Relaxed surfaces of TcLiMg12Ni4O18 (P4/nmm)

Miller indices refer to the conventional cell with roughly a = 8.9 Å, c = 8.4 Å. A slab's termination, or an adsorbate's site, needn't be the most stable one. Unless it was free, the lattice is the bulk crystal's, which may come from another functional.

A (001) slab with CO added as an adsorbate (1 C, 2 Li, 24 Mg, 8 Ni, 37 O and 2 Tc atoms), relaxed in r2SCAN+U with the first 18 atoms held:
74
Lattice="8.9276 0 0 0 8.9276 0 0 0 20.8841" pbc="T T F"
Li 2.231 2.227 5.903
O 6.691 0.731 6.04
O 6.691 3.734 6.04
Mg 5.161 5.167 6.029
Mg 8.22 5.167 6.028
O 0.727 6.695 6.04
O 3.731 6.697 6.04
O 6.694 6.697 6.03
Mg 5.163 8.227 6.029
Mg 8.221 8.225 6.028
O 0.706 0.711 6.051
O 3.749 0.711 6.053
Ni 5.173 2.232 6.077
Ni 8.211 2.233 6.077
O 0.705 3.755 6.052
O 3.749 3.754 6.051
Ni 2.226 5.175 6.077
Ni 2.229 8.216 6.078
Mg 0.751 0.757 8.085
Mg 3.704 0.757 8.086
Mg 6.692 0.761 8.118
Mg 0.751 3.709 8.087
Mg 3.703 3.709 8.085
Mg 6.692 3.705 8.118
Mg 0.756 6.695 8.118
Mg 3.699 6.696 8.118
Tc 6.693 6.696 8.107
O 8.197 8.201 8.15
O 5.198 2.233 8.165
O 8.186 2.233 8.166
O 2.227 5.202 8.166
O 5.187 5.192 8.15
O 8.196 5.191 8.153
O 2.228 8.19 8.165
O 5.188 8.201 8.151
O 2.227 2.233 8.261
O 6.693 6.695 10.133
O 0.723 0.728 10.242
O 3.732 0.728 10.239
O 6.691 0.738 10.225
O 3.732 3.737 10.242
O 6.692 3.727 10.227
O 0.734 6.696 10.227
O 3.723 6.697 10.225
Tc 2.226 2.234 10.287
Mg 5.219 2.232 10.272
Mg 8.166 2.235 10.277
O 0.723 3.737 10.251
Mg 2.225 5.222 10.277
Mg 5.215 5.22 10.305
Mg 8.173 5.215 10.311
Mg 2.229 8.169 10.272
Mg 5.215 8.173 10.304
Mg 8.168 8.173 10.304
Ni 6.691 0.712 12.312
Ni 6.686 3.748 12.31
O 5.172 5.172 12.34
O 8.207 5.182 12.348
Ni 0.713 6.702 12.31
Ni 3.749 6.697 12.312
O 5.171 8.218 12.338
O 8.216 8.216 12.339
Mg 0.699 0.704 12.36
Mg 3.757 0.703 12.36
O 2.232 2.228 12.36
O 5.189 2.233 12.352
O 8.182 2.224 12.35
Mg 0.703 3.754 12.422
Mg 3.756 3.762 12.36
O 2.236 5.207 12.351
O 2.227 8.2 12.351
Li 6.689 6.701 12.477
C 0.396 4.144 14.765
O 0.035 4.602 15.729

A (001) slab with CO added as an adsorbate (1 C, 2 Li, 24 Mg, 8 Ni, 37 O and 2 Tc atoms, net moment 4 μB), relaxed in r2SCAN+U with the first 18 atoms held:
74
Lattice="8.9276 0 0 0 8.9276 0 0 0 20.8841" pbc="T T F"
Li 2.231 2.227 5.903
O 6.691 0.731 6.04
O 6.691 3.734 6.04
Mg 5.161 5.167 6.029
Mg 8.22 5.167 6.028
O 0.727 6.695 6.04
O 3.731 6.697 6.04
O 6.694 6.697 6.03
Mg 5.163 8.227 6.029
Mg 8.221 8.225 6.028
O 0.706 0.711 6.051
O 3.749 0.711 6.053
Ni 5.173 2.232 6.077
Ni 8.211 2.233 6.077
O 0.705 3.755 6.052
O 3.749 3.754 6.051
Ni 2.226 5.175 6.077
Ni 2.229 8.216 6.078
Mg 0.751 0.755 8.084
Mg 3.704 0.755 8.086
Mg 6.69 0.76 8.118
Mg 0.751 3.71 8.084
Mg 3.703 3.71 8.085
Mg 6.69 3.706 8.118
Mg 0.757 6.696 8.117
Mg 3.699 6.696 8.124
Tc 6.69 6.696 8.108
O 8.195 8.2 8.149
O 5.197 2.233 8.164
O 8.184 2.232 8.162
O 2.228 5.204 8.167
O 5.185 5.194 8.153
O 8.195 5.193 8.151
O 2.228 8.189 8.167
O 5.185 8.199 8.155
O 2.227 2.232 8.256
O 6.69 6.696 10.137
O 0.719 0.73 10.237
O 3.73 0.729 10.236
O 6.691 0.739 10.224
O 0.719 3.735 10.236
O 3.73 3.736 10.238
O 6.691 3.726 10.224
O 0.732 6.697 10.224
Tc 2.224 2.233 10.279
Mg 5.22 2.233 10.269
Mg 8.161 2.233 10.266
Mg 2.23 5.229 10.279
Mg 5.207 5.225 10.316
Mg 8.168 5.218 10.3
O 3.72 6.696 10.258
Mg 2.23 8.164 10.279
Mg 5.208 8.168 10.316
Mg 8.168 8.175 10.301
Mg 3.752 0.714 12.349
Ni 6.696 0.72 12.314
O 5.183 2.233 12.347
Ni 6.697 3.744 12.313
Mg 3.752 3.751 12.349
O 5.18 5.149 12.345
O 2.211 5.176 12.347
O 8.213 5.177 12.335
Ni 0.706 6.697 12.308
O 2.211 8.217 12.347
O 5.18 8.243 12.345
O 8.213 8.215 12.335
Mg 0.695 0.705 12.357
O 2.223 2.233 12.355
O 8.188 2.233 12.352
Mg 0.695 3.761 12.357
Ni 3.734 6.697 12.434
Li 6.731 6.696 12.446
C 3.997 6.698 14.421
O 4.401 6.702 15.475

A (001) slab with CO added as an adsorbate (1 C, 2 Li, 24 Mg, 8 Ni, 37 O and 2 Tc atoms), relaxed in r2SCAN+U with the first 18 atoms held:
74
Lattice="8.9276 0 0 0 8.9276 0 0 0 20.8841" pbc="T T F"
Li 2.231 2.227 5.903
O 6.691 0.731 6.04
O 6.691 3.734 6.04
Mg 5.161 5.167 6.029
Mg 8.22 5.167 6.028
O 0.727 6.695 6.04
O 3.731 6.697 6.04
O 6.694 6.697 6.03
Mg 5.163 8.227 6.029
Mg 8.221 8.225 6.028
O 0.706 0.711 6.051
O 3.749 0.711 6.053
Ni 5.173 2.232 6.077
Ni 8.211 2.233 6.077
O 0.705 3.755 6.052
O 3.749 3.754 6.051
Ni 2.226 5.175 6.077
Ni 2.229 8.216 6.078
Mg 0.752 0.756 8.084
Mg 3.705 0.755 8.086
Mg 6.691 0.76 8.118
Mg 0.752 3.71 8.084
Mg 3.704 3.71 8.085
Mg 6.691 3.705 8.118
Mg 0.758 6.696 8.117
Mg 3.7 6.696 8.124
Tc 6.691 6.696 8.107
O 8.196 8.2 8.149
O 5.198 2.233 8.163
O 8.185 2.232 8.162
O 2.23 5.204 8.167
O 5.186 5.194 8.152
O 8.196 5.193 8.151
O 2.229 8.189 8.167
O 5.187 8.199 8.154
O 2.228 2.232 8.256
O 6.692 6.696 10.136
O 0.722 0.729 10.236
O 3.733 0.729 10.236
O 6.693 0.74 10.222
O 0.722 3.735 10.234
O 3.732 3.736 10.237
O 6.692 3.725 10.222
O 0.735 6.696 10.225
Tc 2.226 2.232 10.279
Mg 5.222 2.232 10.267
Mg 8.164 2.232 10.267
Mg 2.232 5.229 10.28
Mg 5.21 5.225 10.314
Mg 8.169 5.217 10.299
O 3.722 6.696 10.258
Mg 2.232 8.164 10.28
Mg 5.21 8.167 10.314
Mg 8.169 8.176 10.299
Mg 3.754 0.712 12.348
Ni 6.695 0.719 12.31
O 5.189 2.232 12.346
O 8.196 2.233 12.349
Ni 6.695 3.745 12.309
Mg 3.754 3.752 12.347
O 5.189 5.149 12.341
O 2.212 5.175 12.348
O 8.213 5.177 12.333
Ni 0.705 6.697 12.307
O 2.213 8.218 12.348
O 5.189 8.244 12.342
O 8.213 8.216 12.334
Mg 0.696 0.705 12.356
O 2.228 2.233 12.355
Mg 0.696 3.76 12.356
Ni 3.738 6.696 12.434
Li 6.728 6.696 12.447
C 3.966 6.694 14.408
O 4.281 6.691 15.492

A (001) slab with H2O added as an adsorbate (2 H, 2 Li, 24 Mg, 8 Ni, 37 O and 2 Tc atoms), relaxed in r2SCAN+U with the first 18 atoms held:
75
Lattice="8.9276 0 0 0 8.9276 0 0 0 20.8841" pbc="T T F"
Li 2.231 2.227 5.903
O 6.691 0.731 6.04
O 6.691 3.734 6.04
Mg 5.161 5.167 6.029
Mg 8.22 5.167 6.028
O 0.727 6.695 6.04
O 3.731 6.697 6.04
O 6.694 6.697 6.03
Mg 5.163 8.227 6.029
Mg 8.221 8.225 6.028
O 0.706 0.711 6.051
O 3.749 0.711 6.053
Ni 5.173 2.232 6.077
Ni 8.211 2.233 6.077
O 0.705 3.755 6.052
O 3.749 3.754 6.051
Ni 2.226 5.175 6.077
Ni 2.229 8.216 6.078
Mg 0.753 0.757 8.084
Mg 3.704 0.758 8.085
Mg 6.691 0.762 8.117
Mg 0.754 3.709 8.085
Mg 3.702 3.709 8.087
Mg 6.691 3.705 8.118
Mg 0.757 6.695 8.119
Mg 3.699 6.695 8.118
Tc 6.691 6.695 8.106
O 8.196 8.2 8.148
O 5.197 2.234 8.167
O 8.186 2.234 8.165
O 2.229 5.202 8.169
O 5.186 5.191 8.153
O 8.196 5.192 8.153
O 2.228 8.189 8.165
O 5.187 8.2 8.151
O 2.229 2.234 8.254
O 6.691 6.696 10.132
O 0.722 0.726 10.237
O 3.734 0.727 10.238
O 6.693 0.738 10.222
O 0.727 3.742 10.247
O 6.693 3.725 10.226
O 0.734 6.696 10.227
O 3.718 6.695 10.228
Tc 2.231 2.234 10.285
Mg 5.216 2.235 10.276
Mg 8.164 2.231 10.269
O 3.73 3.738 10.264
Mg 2.233 5.22 10.287
Mg 5.208 5.211 10.313
Mg 8.167 5.22 10.303
Mg 2.226 8.171 10.27
Mg 5.217 8.175 10.299
Mg 8.168 8.175 10.3
Ni 6.694 0.712 12.31
O 2.221 2.226 12.343
O 8.194 2.232 12.349
Ni 6.696 3.753 12.31
O 5.177 5.186 12.338
O 8.208 5.172 12.34
Ni 0.693 6.708 12.311
Ni 3.761 6.716 12.298
O 5.17 8.217 12.336
O 8.212 8.221 12.337
Mg 0.702 0.707 12.357
Mg 3.755 0.704 12.36
O 5.211 2.215 12.351
Mg 0.685 3.748 12.357
O 2.194 5.234 12.389
O 2.231 8.202 12.352
Mg 3.802 3.717 12.48
Li 6.693 6.694 12.466
H 2.712 4.831 14.003
O 3.229 4.154 14.519
H 3.896 4.641 15.011

A (001) slab with H2O added as an adsorbate (2 H, 2 Li, 24 Mg, 8 Ni, 37 O and 2 Tc atoms), relaxed in r2SCAN+U with the first 18 atoms held:
75
Lattice="8.9276 0 0 0 8.9276 0 0 0 20.8841" pbc="T T F"
Li 2.231 2.227 5.903
O 6.691 0.731 6.04
O 6.691 3.734 6.04
Mg 5.161 5.167 6.029
Mg 8.22 5.167 6.028
O 0.727 6.695 6.04
O 3.731 6.697 6.04
O 6.694 6.697 6.03
Mg 5.163 8.227 6.029
Mg 8.221 8.225 6.028
O 0.706 0.711 6.051
O 3.749 0.711 6.053
Ni 5.173 2.232 6.077
Ni 8.211 2.233 6.077
O 0.705 3.755 6.052
O 3.749 3.754 6.051
Ni 2.226 5.175 6.077
Ni 2.229 8.216 6.078
Mg 0.753 0.757 8.084
Mg 3.703 0.758 8.086
Mg 6.691 0.762 8.118
Mg 0.755 3.709 8.086
Mg 3.702 3.709 8.088
Mg 6.691 3.705 8.118
Mg 0.758 6.695 8.119
Mg 3.699 6.695 8.118
Tc 6.691 6.695 8.107
O 8.196 8.2 8.148
O 5.197 2.234 8.167
O 8.186 2.234 8.165
O 2.229 5.202 8.169
O 5.186 5.191 8.152
O 8.196 5.192 8.152
O 2.228 8.189 8.165
O 5.187 8.2 8.151
O 2.229 2.234 8.254
O 6.691 6.696 10.131
O 0.723 0.727 10.236
O 3.734 0.727 10.239
O 6.693 0.738 10.221
O 0.727 3.742 10.246
O 6.693 3.725 10.225
O 0.734 6.696 10.227
O 3.718 6.695 10.228
Tc 2.231 2.235 10.286
Mg 5.217 2.235 10.276
Mg 8.164 2.23 10.269
O 3.73 3.739 10.265
Mg 2.233 5.22 10.289
Mg 5.208 5.211 10.314
Mg 8.168 5.221 10.303
Mg 2.226 8.171 10.271
Mg 5.217 8.176 10.299
Mg 8.169 8.175 10.301
Ni 6.695 0.712 12.311
O 2.221 2.227 12.343
O 5.211 2.214 12.349
O 8.193 2.232 12.347
Ni 6.697 3.752 12.309
O 5.179 5.187 12.34
O 8.208 5.173 12.339
Ni 0.691 6.71 12.312
Ni 3.76 6.718 12.297
O 5.17 8.217 12.335
O 8.213 8.222 12.337
Mg 0.703 0.707 12.359
Mg 3.756 0.704 12.362
Mg 0.683 3.748 12.356
O 2.194 5.233 12.393
O 2.232 8.202 12.351
Mg 3.799 3.714 12.476
Li 6.688 6.688 12.468
H 2.724 4.83 14.015
O 3.272 4.167 14.516
H 3.983 4.666 14.929

A (001) slab (2 Li, 24 Mg, 8 Ni, 36 O and 2 Tc atoms), relaxed in r2SCAN+U with the first 18 atoms held:
72
Lattice="8.9276 0 0 0 8.9276 0 0 0 20.8841" pbc="T T F"
Li 2.231 2.227 5.903
O 6.691 0.731 6.04
O 6.691 3.734 6.04
Mg 5.161 5.167 6.029
Mg 8.22 5.167 6.028
O 0.727 6.695 6.04
O 3.731 6.697 6.04
O 6.694 6.697 6.03
Mg 5.163 8.227 6.029
Mg 8.221 8.225 6.028
O 0.706 0.711 6.051
O 3.749 0.711 6.053
Ni 5.173 2.232 6.077
Ni 8.211 2.233 6.077
O 0.705 3.755 6.052
O 3.749 3.754 6.051
Ni 2.226 5.175 6.077
Ni 2.229 8.216 6.078
Mg 0.751 0.756 8.085
Mg 3.704 0.756 8.086
Mg 6.692 0.761 8.119
Mg 0.751 3.709 8.085
Mg 3.704 3.709 8.085
Mg 6.691 3.705 8.119
Mg 0.756 6.696 8.118
Mg 3.7 6.696 8.118
Tc 6.692 6.696 8.107
O 5.198 2.233 8.166
O 8.185 2.232 8.166
O 2.228 5.202 8.166
O 5.187 5.192 8.151
O 8.196 5.192 8.153
O 2.228 8.19 8.166
O 5.188 8.201 8.152
O 8.196 8.201 8.15
O 2.228 2.233 8.262
O 6.692 6.696 10.132
O 0.723 0.728 10.243
O 3.732 0.728 10.241
O 6.692 0.738 10.227
O 0.724 3.737 10.241
O 3.732 3.737 10.243
O 6.691 3.725 10.228
O 0.734 6.697 10.227
O 3.721 6.697 10.227
Tc 2.228 2.233 10.287
Mg 5.22 2.232 10.275
Mg 8.163 2.232 10.274
Mg 2.228 5.224 10.275
Mg 5.215 5.22 10.308
Mg 8.168 5.22 10.307
Mg 2.228 8.168 10.275
Mg 5.215 8.173 10.307
Mg 8.169 8.173 10.307
Ni 6.692 0.713 12.316
Ni 6.692 3.752 12.316
O 5.169 5.174 12.341
O 8.213 5.174 12.34
Ni 0.71 6.696 12.316
Ni 3.748 6.696 12.316
O 5.17 8.217 12.34
O 8.213 8.217 12.342
Mg 0.698 0.703 12.365
Mg 3.758 0.703 12.365
O 2.227 2.233 12.363
O 5.19 2.232 12.354
O 8.193 2.232 12.354
Mg 0.698 3.761 12.365
Mg 3.756 3.761 12.365
O 2.227 5.194 12.354
O 2.228 8.198 12.354
Li 6.693 6.697 12.489
